Relaxed structures: R-3c Al2O3(11-23) on P42/nmc ZrO2(001)

1 cell of Al2O3(11-23) on 3 of ZrO2(001), with [01-1-1] along [110]; the film is strained by +0.6% and −4.9% in the plane and +1.6% along its normal. The learned potential PET-MAD placed the film on the substrate, for up to three pairs of terminations. DFT then relaxed up to 6 Å on each side of the interface, with the rest of the substrate held and the rest of the film rigid, and the same atoms of each slab alone.

The strained slab of R-3c Al2O3(11-23) alone (32 Al and 48 O atoms), relaxed in r2SCAN+rVV10:
80
Lattice="3.5958 3.5958 0 -7.1917 3.5958 0 0 0 28.8" pbc="T T F"
Al -3.437 4.788 6.634
O -2.102 5.823 6.633
O -0.881 3.401 6.847
O 0.286 1.218 6.864
Al 0.885 2.906 7.006
O 1.197 4.648 6.963
O -4.58 5.976 7.078
O -3.539 3.256 7.23
Al -0.527 5.112 7.198
Al -6.634 3.405 7.846
Al -1.151 1.883 7.912
O 0.589 2.712 8.847
O -5.328 3.884 9.029
O -0.611 5.227 9.043
Al -3.508 3.426 9.068
O -3.203 5.265 9.147
O 2.866 3.91 9.171
Al -5.006 5.699 9.307
O -1.863 2.829 9.378
Al -0.307 3.715 10.036
Al -1.89 5.932 10.286
O -3.884 3.25 10.94
Al -0.721 0.457 11.045
O 2.187 2.196 11.123
O 1.033 4.405 11.114
O -0.43 2.245 11.34
O -1.565 4.458 11.347
Al -2.27 2.623 11.37
O -6.301 3.404 11.526
Al -4.731 4.302 12.159
Al 0.91 2.906 12.414
O 2.479 3.804 13.046
O -2.256 2.749 13.225
Al -1.552 4.586 13.203
O -3.391 4.964 13.234
O 1.207 1.419 13.46
O -4.849 2.801 13.453
Al -3.094 6.775 13.483
O 0.068 3.961 13.639
Al -1.959 1.263 14.273
Al -3.509 3.463 14.527
O -1.94 4.361 15.16
Al 1.22 1.546 15.316
O -0.619 1.925 15.347
O -3.08 6.902 15.339
O -3.212 1.976 15.574
O 1.519 3.358 15.566
Al -0.322 3.736 15.596
O -4.352 4.518 15.753
Al -2.782 5.415 16.386
Al -0.737 0.424 16.64
O 0.832 1.322 17.273
Al -3.199 2.103 17.429
O -0.308 3.863 17.452
O -1.443 6.077 17.46
O -2.901 3.915 17.68
Al -4.741 4.293 17.709
O -4.036 6.129 17.687
O -1.584 1.473 17.855
Al 0.016 2.391 18.515
Al -1.564 4.609 18.762
O -3.602 1.893 19.415
Al -4.056 6.212 19.498
O 1.333 3.059 19.646
O -4.732 4.413 19.614
Al -1.957 1.297 19.725
O -0.137 0.841 19.764
O -1.263 3.092 19.751
O -2.455 5.611 19.951
Al 1.172 1.316 20.944
Al -4.31 2.841 20.88
O -1.922 1.466 21.565
Al -1.339 3.211 21.596
O -4.477 5.94 21.722
O -3.064 3.672 21.836
Al -2.752 5.416 21.79
O -5.745 3.506 21.932
O -0.986 4.92 21.946
O 0.233 2.496 22.157
Al 1.57 3.531 22.165
